Relaxed structures from a DFT study of C on Si's site in Si3N4 (P63/m)

They can include metastable forms and reference structures, such as a clean host or a free molecule. Learned potentials proposed many of the starting structures, and made any amorphous part.

A periodic cell (CN96Si71, charge -2), relaxed in DD-r2SCAN (24.8% exact exchange):
168
Lattice="0 -13.1054 0 11.3496 -6.5527 0 -3.7832 6.5527 11.5686" pbc="T T T"
N 8.589 -15.3 0.733
Si 5.399 -14.608 0.735
Si 9.975 -14.261 0.737
N 5.227 -12.884 0.74
N 8.916 -11.186 0.723
N 1.369 -11.15 0.727
Si -0.227 -10.478 0.749
Si 7.369 -10.43 0.735
N -0.01 -8.763 0.742
N 4.783 -8.707 0.7
N 7.56 -8.739 0.694
Si 1.577 -8.086 0.706
Si 9.186 -8.117 0.75
Si 6.201 -7.711 0.715
N 1.416 -6.368 0.723
N 8.95 -6.386 0.723
N 5.171 -4.591 0.73
Si 3.59 -3.888 0.731
N 1.089 -2.209 0.677
N 3.821 -2.179 0.727
Si 2.43 -1.161 0.71
N 10.025 -8.647 2.016
Si 0.181 -2.661 2.113
N 10.332 -17.564 2.199
Si 7.802 -15.825 2.183
N 6.228 -15.087 2.174
N 2.404 -13.311 2.153
N 9.951 -13.308 2.173
Si 5.198 -11.923 2.185
Si 2.214 -11.598 2.167
Si 9.788 -11.56 2.173
N 3.798 -10.917 2.168
N 6.568 -10.863 2.206
Si 4.003 -9.206 2.158
N 2.415 -8.525 2.161
N 6.154 -6.772 2.17
Si 8.959 -5.564 2.234
Si 1.394 -5.421 2.171
Si 6.001 -5.057 2.179
N 0.04 -4.402 2.164
N 2.798 -4.409 2.169
N 7.604 -4.433 2.209
N 8.588 -15.281 3.623
Si 5.38 -14.614 3.607
Si 9.977 -14.253 3.615
N 5.213 -12.893 3.611
N 8.936 -11.167 3.621
N 1.378 -11.143 3.612
Si -0.216 -10.464 3.623
Si 7.432 -10.343 3.644
N -0.004 -8.751 3.611
N 4.813 -8.715 3.61
Si 1.58 -8.077 3.609
Si 6.218 -7.689 3.641
N 1.421 -6.362 3.622
N 5.161 -4.585 3.618
Si 3.581 -3.89 3.614
N 1.043 -2.188 3.563
N 3.799 -2.181 3.607
Si 2.405 -1.162 3.593
N 7.653 -8.633 3.739
N 8.943 -6.468 3.733
C 8.739 -7.826 4.385
Si 0.139 -2.636 4.953
N -1.433 -1.996 4.965
N 2.379 -0.206 5.039
Si 5.183 -11.94 5.055
Si 2.205 -11.598 5.055
N 3.79 -10.923 5.054
N 6.565 -10.918 5.06
Si 3.992 -9.214 5.053
N 2.409 -8.521 5.059
N -1.394 -6.759 5.063
N 6.114 -6.74 5.086
Si 1.367 -5.394 5.057
Si 8.918 -5.408 5.096
Si -1.586 -5.033 5.061
Si 5.975 -5.028 5.076
N -0.004 -4.368 5.051
N 2.777 -4.394 5.059
N 7.551 -4.349 5.082
Si 7.772 -2.653 5.069
N 6.195 -1.946 5.062
N -1.024 2.172 5.07
Si 9.009 -7.978 6.295
N 0.952 -2.147 6.44
N 8.574 -15.256 6.513
N 5.177 -12.889 6.501
N 8.912 -11.166 6.51
N 1.364 -11.144 6.5
Si -0.216 -10.442 6.511
Si 7.342 -10.442 6.528
N 0 -8.732 6.511
N 4.754 -8.71 6.512
Si 1.581 -8.056 6.506
Si -1.375 -7.695 6.509
Si 6.153 -7.703 6.522
N 1.399 -6.34 6.509
N 5.144 -4.569 6.522
Si 3.562 -3.884 6.509
N 3.756 -2.175 6.494
Si 5.343 -1.501 6.496
Si 2.359 -1.159 6.478
N 7.485 -8.755 6.592
N 8.966 -6.271 6.568
N -0.019 -4.349 7.943
Si 0.124 -2.616 7.89
N -1.44 -1.933 7.877
N 6.178 -1.945 7.934
N 2.353 -0.21 7.931
Si 2.187 1.505 7.948
Si 5.143 -11.959 7.96
N 6.542 -10.963 7.974
N 3.767 -10.924 7.952
Si 3.974 -9.217 7.958
N 2.403 -8.506 7.96
N -1.394 -6.752 7.955
N 6.13 -6.748 7.968
Si 1.354 -5.382 7.953
Si -1.595 -5.031 7.95
Si 5.975 -5.03 7.966
N 2.76 -4.383 7.955
N 7.553 -4.346 7.981
Si 7.758 -2.641 7.956
Si -2.408 1.181 7.991
N -1.01 2.197 7.974
Si -2.213 -1.51 9.342
Si 7.344 -10.448 9.414
N 0.004 -8.726 9.416
N 4.79 -8.729 9.401
N 7.549 -8.741 9.423
Si 1.583 -8.049 9.408
Si -1.378 -7.698 9.399
Si 6.184 -7.705 9.405
N 1.398 -6.333 9.403
N -2.427 -4.6 9.405
N 5.138 -4.593 9.411
Si 3.564 -3.887 9.405
N 0.972 -2.153 9.356
N 3.761 -2.182 9.377
Si 5.348 -1.508 9.389
Si 2.379 -1.156 9.379
N -2.391 0.215 9.416
N 5.15 0.206 9.401
N 1.371 1.965 9.401
Si -0.203 2.673 9.414
N -2.773 4.399 9.39
N 2.431 -8.498 10.847
N -1.381 -6.751 10.841
Si -1.584 -5.039 10.846
N -0.002 -4.365 10.846
Si 0.193 -2.651 10.817
Si 7.763 -2.651 10.845
N -1.39 -1.971 10.816
N 6.19 -1.959 10.791
N 2.363 -0.211 10.831
Si 2.201 1.503 10.847
N 6.547 -10.962 10.861
N 3.78 -10.928 10.854
Si 3.998 -9.226 10.852
N 6.158 -6.768 10.854
Si 1.378 -5.392 10.854
Si 5.978 -5.045 10.856
N 2.765 -4.377 10.853
N 7.563 -4.371 10.851
Si -2.409 1.149 10.861
Si 5.148 1.124 10.871
N -0.999 2.158 10.856

A periodic cell (CN96Si71, charge +1, net moment 1 μB), relaxed in r2SCAN:
168
Lattice="0 -13.173 0 11.4081 -6.5865 0 -3.8027 6.5865 11.6245" pbc="T T T"
N 8.609 -15.364 0.728
Si 5.38 -14.692 0.727
Si 10.011 -14.348 0.73
N 5.21 -12.967 0.725
N 1.379 -11.184 0.726
N 8.977 -11.203 0.741
Si -0.211 -10.494 0.725
Si 7.397 -10.496 0.734
N 0 -8.781 0.725
N 4.839 -8.76 0.706
Si 1.599 -8.121 0.721
Si 9.21 -8.08 0.716
Si 6.237 -7.736 0.72
N 1.447 -6.397 0.723
N 9.023 -6.369 0.734
N 5.176 -4.615 0.724
Si 3.593 -3.917 0.735
N 3.769 -2.193 0.737
N 7.639 -8.775 0.763
Si 2.429 -1.114 0.776
N 0.862 -2 0.956
N 10.391 -17.579 2.179
Si 7.802 -15.842 2.192
N 6.208 -15.15 2.184
N 9.92 -13.433 2.188
N 2.457 -13.312 2.18
Si 5.185 -12.016 2.179
Si 9.787 -11.713 2.184
Si 2.228 -11.596 2.178
N 3.823 -10.954 2.174
N 6.587 -10.993 2.18
Si 4.034 -9.244 2.17
N 2.435 -8.569 2.176
N 10.209 -8.464 2.182
N 6.203 -6.788 2.174
Si 1.411 -5.46 2.18
Si 8.983 -5.41 2.182
Si 6.01 -5.064 2.18
N -0.019 -4.505 2.18
N 2.79 -4.416 2.182
N 7.598 -4.387 2.188
C 0.172 -2.012 2.181
N 0.863 -2 3.405
Si 5.381 -14.692 3.641
Si 10.01 -14.349 3.646
N 5.211 -12.967 3.634
N 1.377 -11.185 3.629
N 8.977 -11.203 3.626
Si -0.212 -10.493 3.634
Si 7.398 -10.496 3.627
N -0.002 -8.78 3.635
N 4.839 -8.758 3.631
N 7.64 -8.775 3.594
Si 1.597 -8.121 3.631
Si 9.21 -8.079 3.647
Si 6.237 -7.735 3.626
N 1.446 -6.396 3.636
N 9.023 -6.368 3.631
N 5.178 -4.614 3.638
Si 3.594 -3.917 3.629
N 3.77 -2.194 3.63
Si 2.43 -1.114 3.585
N 8.609 -15.365 3.658
N 0.01 -4.373 4.95
Si 0.169 -2.645 4.975
Si 5.189 -12.015 5.085
Si 2.208 -11.646 5.079
N 3.804 -10.98 5.081
N 6.59 -10.987 5.08
Si 4.019 -9.262 5.083
N 2.431 -8.565 5.086
N -1.41 -6.794 5.095
N 6.207 -6.794 5.084
Si 1.397 -5.431 5.069
Si 8.988 -5.421 5.096
Si -1.593 -5.073 5.068
Si 6.013 -5.07 5.093
N 2.778 -4.388 5.083
N 7.602 -4.393 5.109
Si 7.805 -2.677 5.116
N -1.392 -1.957 5.082
N 6.217 -1.975 5.094
N 2.367 -0.21 5.056
N -1.018 2.179 5.088
N 1.006 -2.182 6.444
N 5.214 -12.963 6.539
N 1.373 -11.202 6.534
N 8.996 -11.195 6.527
Si -0.21 -10.493 6.541
Si 7.402 -10.496 6.534
N -0.002 -8.777 6.542
N 4.821 -8.762 6.54
N 7.605 -8.779 6.53
Si 1.591 -8.102 6.533
Si 9.187 -8.094 6.546
Si 6.22 -7.741 6.54
N 1.404 -6.37 6.526
N 9.014 -6.372 6.547
N 5.178 -4.618 6.547
Si 3.597 -3.906 6.542
N 3.801 -2.19 6.54
Si 5.394 -1.514 6.549
Si 2.413 -1.159 6.51
N 8.615 -15.35 6.578
Si -1.388 -7.743 6.557
N 0.002 -4.391 7.944
Si 0.21 -2.673 7.938
Si 5.186 -12.01 7.99
N 3.799 -10.976 7.993
N 6.595 -10.997 7.987
Si 4.008 -9.257 7.993
N 2.424 -8.549 7.99
N -1.425 -6.798 8.016
N 6.195 -6.792 7.995
Si 1.388 -5.427 7.985
Si -1.591 -5.07 7.988
Si 6.014 -5.068 8.005
N 2.791 -4.408 7.995
N 7.605 -4.388 8.043
Si 7.814 -2.671 8.048
N -1.37 -1.958 7.982
N 6.231 -1.965 8.007
N 2.38 -0.213 7.968
Si -2.418 1.163 8.004
Si 2.207 1.517 7.986
N -1.021 2.186 7.996
Si 7.4 -10.495 9.442
N 4.816 -8.76 9.45
N 7.609 -8.777 9.441
Si 1.587 -8.1 9.442
Si 6.222 -7.742 9.449
N 1.408 -6.374 9.441
N -2.421 -4.611 9.442
N 1.018 -2.183 9.405
Si -2.206 -1.515 9.444
Si 5.383 -1.509 9.443
Si 2.415 -1.157 9.426
N 5.211 0.212 9.446
N 1.369 1.964 9.442
Si -0.21 2.682 9.448
N -0.006 -8.775 9.453
Si -1.392 -7.744 9.475
N 5.192 -4.609 9.465
Si 3.599 -3.91 9.451
N 3.801 -2.193 9.451
N -2.396 0.216 9.459
N -2.8 4.408 9.542
Si 5.185 -12.007 10.895
N 3.798 -10.98 10.899
N 6.591 -10.996 10.895
Si 4 -9.263 10.899
N 2.412 -8.561 10.899
N -1.437 -6.795 10.93
N 6.201 -6.792 10.908
Si 1.387 -5.429 10.897
Si -1.593 -5.058 10.9
Si 6.012 -5.072 10.925
N 0.003 -4.394 10.885
N 2.787 -4.4 10.904
Si 0.219 -2.676 10.873
N -1.368 -1.977 10.889
N 6.212 -1.96 10.907
N 2.399 -0.211 10.886
Si -2.406 1.155 10.917
Si 2.209 1.515 10.893
N -1.028 2.201 10.906
N 7.615 -4.373 11.036
Si 7.774 -2.645 11.012

A periodic cell (CN96Si71), relaxed in r2SCAN:
168
Lattice="0 -13.173 0 11.4081 -6.5865 0 -3.8027 6.5865 11.6245" pbc="T T T"
N 8.628 -15.36 0.732
Si 5.389 -14.692 0.735
Si 10.031 -14.336 0.73
N 5.234 -12.961 0.74
N 1.385 -11.198 0.733
N 8.977 -11.202 0.73
Si -0.21 -10.513 0.739
Si 7.394 -10.495 0.729
N 0.005 -8.793 0.737
N 4.816 -8.752 0.708
N 7.586 -8.781 0.737
Si 1.598 -8.104 0.721
Si 6.215 -7.735 0.717
N 1.398 -6.376 0.725
N 9.009 -6.389 0.728
N 5.181 -4.612 0.728
Si 3.591 -3.911 0.726
N 3.787 -2.191 0.728
Si 2.398 -1.151 0.742
Si 9.164 -8.103 0.806
N 0.955 -2.133 0.767
N 10.394 -17.626 2.194
Si 7.827 -15.869 2.188
N 6.235 -15.164 2.182
N 2.409 -13.366 2.185
N 10.006 -13.383 2.18
Si 5.215 -12.003 2.193
Si 9.814 -11.659 2.181
Si 2.234 -11.64 2.182
N 3.827 -10.965 2.185
N 6.606 -10.956 2.2
Si 4.046 -9.246 2.181
N 2.454 -8.538 2.179
N 6.214 -6.787 2.17
Si 8.995 -5.499 2.2
Si 1.365 -5.409 2.175
Si 6.021 -5.066 2.18
N -0.019 -4.358 2.18
N 2.781 -4.407 2.178
N 7.628 -4.42 2.207
Si 0.142 -2.626 2.233
N 9.936 -8.492 2.357
N 8.632 -15.356 3.64
Si 5.407 -14.698 3.64
Si 10.034 -14.332 3.636
N 5.244 -12.968 3.637
N 1.398 -11.187 3.632
N 8.987 -11.23 3.635
Si -0.199 -10.511 3.632
Si 7.462 -10.44 3.635
N 0.008 -8.789 3.63
N 4.912 -8.764 3.627
N 7.789 -8.7 3.633
Si 1.598 -8.093 3.625
C 9.181 -8.079 3.633
Si 6.326 -7.719 3.629
N 9.009 -6.548 3.632
N 1.386 -6.365 3.629
N 5.179 -4.617 3.632
Si 3.592 -3.91 3.631
N 3.809 -2.192 3.635
N 1.021 -2.149 3.632
Si 2.433 -1.145 3.633
N -1.473 -1.905 4.909
Si 0.142 -2.626 5.031
Si 5.215 -12.004 5.081
Si 2.234 -11.64 5.083
N 3.828 -10.966 5.08
N 6.606 -10.957 5.07
Si 4.047 -9.247 5.072
N 2.454 -8.538 5.07
N -1.403 -6.797 5.092
N 6.214 -6.787 5.089
Si 8.995 -5.498 5.065
Si 1.364 -5.409 5.084
Si -1.594 -5.072 5.088
Si 6.021 -5.066 5.083
N -0.019 -4.358 5.083
N 2.781 -4.407 5.083
N 7.628 -4.42 5.063
Si 7.827 -2.696 5.092
N 6.234 -1.991 5.099
N 2.409 -0.193 5.081
N -1.014 2.134 5.07
N 5.235 -12.962 6.534
N 1.385 -11.198 6.532
N 8.978 -11.202 6.54
Si -0.21 -10.512 6.525
Si 7.394 -10.495 6.541
N 0.004 -8.792 6.523
N 4.819 -8.753 6.544
N 7.587 -8.782 6.529
Si 1.598 -8.103 6.525
Si 9.165 -8.103 6.46
Si -1.379 -7.75 6.543
Si 6.217 -7.735 6.541
N 1.397 -6.375 6.532
N 9.009 -6.389 6.537
N 5.18 -4.613 6.535
Si 3.591 -3.911 6.535
N 3.787 -2.191 6.541
N 0.955 -2.133 6.497
Si 5.389 -1.521 6.55
Si 2.398 -1.151 6.524
N 8.625 -15.359 6.55
N -1.403 -1.979 7.933
Si 5.188 -12.022 7.995
N 3.804 -10.981 7.993
N 6.587 -10.998 7.995
Si 4.008 -9.261 7.991
N 2.424 -8.553 7.987
N -1.415 -6.797 7.997
N 6.191 -6.79 7.995
Si 1.376 -5.43 7.991
Si -1.594 -5.07 7.993
Si 6.011 -5.066 7.993
N -0.004 -4.389 7.985
N 2.78 -4.409 7.989
N 7.603 -4.391 7.989
Si 0.186 -2.668 7.962
Si 7.807 -2.673 8.006
N 6.218 -1.974 8.015
N 2.385 -0.207 7.982
Si -2.424 1.154 7.983
Si 2.211 1.519 7.988
N -1.017 2.17 7.983
N -0.008 -8.782 9.441
N 4.813 -8.763 9.448
N 7.597 -8.784 9.441
Si 1.586 -8.106 9.443
Si 6.217 -7.743 9.446
N 1.406 -6.38 9.447
N -2.428 -4.617 9.447
N 5.174 -4.617 9.447
Si 3.587 -3.912 9.446
N 0.999 -2.171 9.419
Si -2.22 -1.522 9.412
Si 2.408 -1.156 9.435
N -2.395 0.204 9.435
N 1.374 1.973 9.441
Si -0.213 2.673 9.439
Si 7.394 -10.501 9.45
Si -1.392 -7.744 9.454
N 3.79 -2.196 9.453
Si 5.383 -1.524 9.48
N 5.212 0.202 9.454
N -2.803 4.416 9.468
Si 5.182 -12.02 10.905
N 3.801 -10.979 10.905
N 6.589 -11.005 10.906
Si 4.007 -9.261 10.903
N 2.42 -8.558 10.901
N -1.416 -6.794 10.907
N 6.193 -6.796 10.902
Si 1.383 -5.432 10.904
Si -1.592 -5.068 10.901
Si 6.011 -5.069 10.901
N 0 -4.392 10.898
N 2.782 -4.409 10.901
N 7.602 -4.39 10.9
Si 0.202 -2.673 10.882
Si 7.792 -2.669 10.926
N -1.382 -1.967 10.876
N 2.385 -0.204 10.887
Si -2.424 1.154 10.892
Si 2.208 1.521 10.895
N -1.021 2.177 10.896
N 6.202 -1.981 10.958

A periodic cell (CN96Si71, charge -2), relaxed in r2SCAN:
168
Lattice="0 -13.173 0 11.4081 -6.5865 0 -3.8027 6.5865 11.6245" pbc="T T T"
N 8.634 -15.378 0.736
Si 5.426 -14.684 0.739
Si 10.026 -14.334 0.74
N 5.254 -12.951 0.744
N 1.376 -11.208 0.73
N 8.961 -11.244 0.727
Si 7.406 -10.484 0.739
N -0.009 -8.807 0.745
N 4.808 -8.751 0.704
N 7.6 -8.784 0.699
Si 1.586 -8.127 0.71
Si 6.234 -7.751 0.719
N 1.424 -6.401 0.727
N 8.997 -6.419 0.726
N 5.197 -4.615 0.734
Si 3.608 -3.908 0.734
N 1.094 -2.219 0.68
N 3.84 -2.19 0.731
Si 2.442 -1.167 0.713
Si -0.228 -10.531 0.752
Si 9.235 -8.158 0.754
N 10.075 -8.688 2.03
Si 0.181 -2.673 2.122
N 10.385 -17.654 2.209
Si 7.842 -15.906 2.193
N 6.261 -15.164 2.184
N 2.416 -13.379 2.163
N 10.002 -13.375 2.184
Si 5.224 -11.985 2.195
Si 2.225 -11.658 2.177
Si 9.839 -11.62 2.184
N 3.817 -10.973 2.178
N 6.601 -10.922 2.216
Si 4.024 -9.253 2.169
N 2.428 -8.569 2.171
N 6.185 -6.806 2.181
Si 9.006 -5.591 2.243
Si 1.4 -5.448 2.182
Si 6.032 -5.083 2.19
N 7.643 -4.455 2.219
N 0.04 -4.424 2.175
N 2.812 -4.432 2.18
N 8.632 -15.359 3.641
Si 5.408 -14.689 3.625
Si 10.029 -14.326 3.632
N 5.239 -12.961 3.628
N 1.384 -11.201 3.63
N 8.982 -11.224 3.638
Si -0.217 -10.518 3.64
N -0.004 -8.795 3.629
N 4.837 -8.759 3.628
Si 1.589 -8.119 3.626
N 1.43 -6.396 3.639
N 5.187 -4.609 3.636
Si 3.6 -3.91 3.632
N 1.049 -2.199 3.579
N 3.818 -2.192 3.624
Si 2.417 -1.168 3.61
Si 7.469 -10.398 3.661
Si 6.248 -7.728 3.659
N 7.691 -8.679 3.755
N 8.986 -6.5 3.752
C 8.783 -7.868 4.408
Si 0.143 -2.652 4.977
N -1.438 -2.01 4.991
Si 5.209 -12.003 5.079
Si 2.216 -11.658 5.079
N 3.809 -10.979 5.078
N 6.599 -10.976 5.084
Si 4.012 -9.262 5.078
N 2.422 -8.565 5.083
N -1.402 -6.793 5.088
N 6.145 -6.774 5.111
Si 1.376 -5.424 5.081
Si 8.964 -5.434 5.121
Si -1.594 -5.059 5.086
Si 6.006 -5.054 5.101
N -0.002 -4.392 5.076
N 2.791 -4.417 5.083
N 7.59 -4.37 5.107
Si 7.812 -2.665 5.093
N 6.227 -1.955 5.086
N 2.391 -0.206 5.063
N -1.029 2.183 5.095
Si 9.055 -8.019 6.325
N 8.618 -15.333 6.544
N 5.203 -12.956 6.532
N 1.371 -11.202 6.532
N 8.958 -11.223 6.541
Si -0.217 -10.496 6.543
N 0 -8.777 6.542
N 4.778 -8.755 6.544
Si 1.59 -8.098 6.538
Si -1.382 -7.735 6.54
N 1.408 -6.374 6.541
Si 3.58 -3.904 6.541
N 0.957 -2.159 6.472
N 3.776 -2.186 6.526
Si 5.371 -1.508 6.527
Si 2.371 -1.165 6.509
Si 7.38 -10.496 6.559
N 7.523 -8.8 6.625
Si 6.184 -7.743 6.553
N 9.011 -6.303 6.6
N 5.17 -4.593 6.554
Si 0.125 -2.63 7.929
N -1.447 -1.942 7.916
Si 5.17 -12.021 7.998
N 3.787 -10.98 7.991
N 6.576 -11.021 8.012
Si 3.995 -9.265 7.996
N 2.416 -8.55 7.999
N -1.401 -6.786 7.993
N 6.161 -6.783 8.006
Si 1.361 -5.41 7.991
Si -1.603 -5.057 7.989
Si 6.006 -5.056 8.005
N -0.019 -4.371 7.982
N 2.774 -4.406 7.993
N 7.592 -4.368 8.019
Si 7.798 -2.655 7.994
N 6.211 -1.955 7.972
N 2.365 -0.211 7.97
Si -2.42 1.187 8.03
Si 2.198 1.513 7.986
N -1.015 2.208 8.013
N 4.815 -8.773 9.446
Si -1.385 -7.737 9.444
N 1.406 -6.366 9.448
N -2.44 -4.624 9.45
N 0.978 -2.164 9.402
N 3.781 -2.193 9.423
Si -2.223 -1.518 9.387
Si 5.377 -1.516 9.434
Si 2.392 -1.162 9.425
N 5.178 0.207 9.446
N 1.378 1.975 9.447
N -2.787 4.422 9.435
Si 7.382 -10.502 9.459
N 0.004 -8.771 9.461
N 7.589 -8.786 9.469
Si 1.591 -8.09 9.453
Si 6.216 -7.745 9.45
N 5.164 -4.617 9.456
Si 3.582 -3.907 9.45
N -2.403 0.215 9.461
Si -0.204 2.686 9.46
N 6.223 -1.969 10.843
N 3.8 -10.985 10.906
N 6.581 -11.019 10.913
Si 4.018 -9.273 10.905
N 2.444 -8.542 10.899
N -1.389 -6.785 10.893
N 6.189 -6.802 10.906
Si 1.385 -5.42 10.907
Si -1.593 -5.065 10.898
Si 6.009 -5.071 10.908
N -0.002 -4.387 10.898
N 2.779 -4.4 10.906
N 7.602 -4.393 10.904
Si 0.195 -2.665 10.869
Si 7.803 -2.665 10.897
N -1.396 -1.981 10.869
N 2.375 -0.212 10.884
Si 5.174 1.13 10.923
Si -2.422 1.155 10.913
Si 2.212 1.511 10.9
N -1.005 2.168 10.908
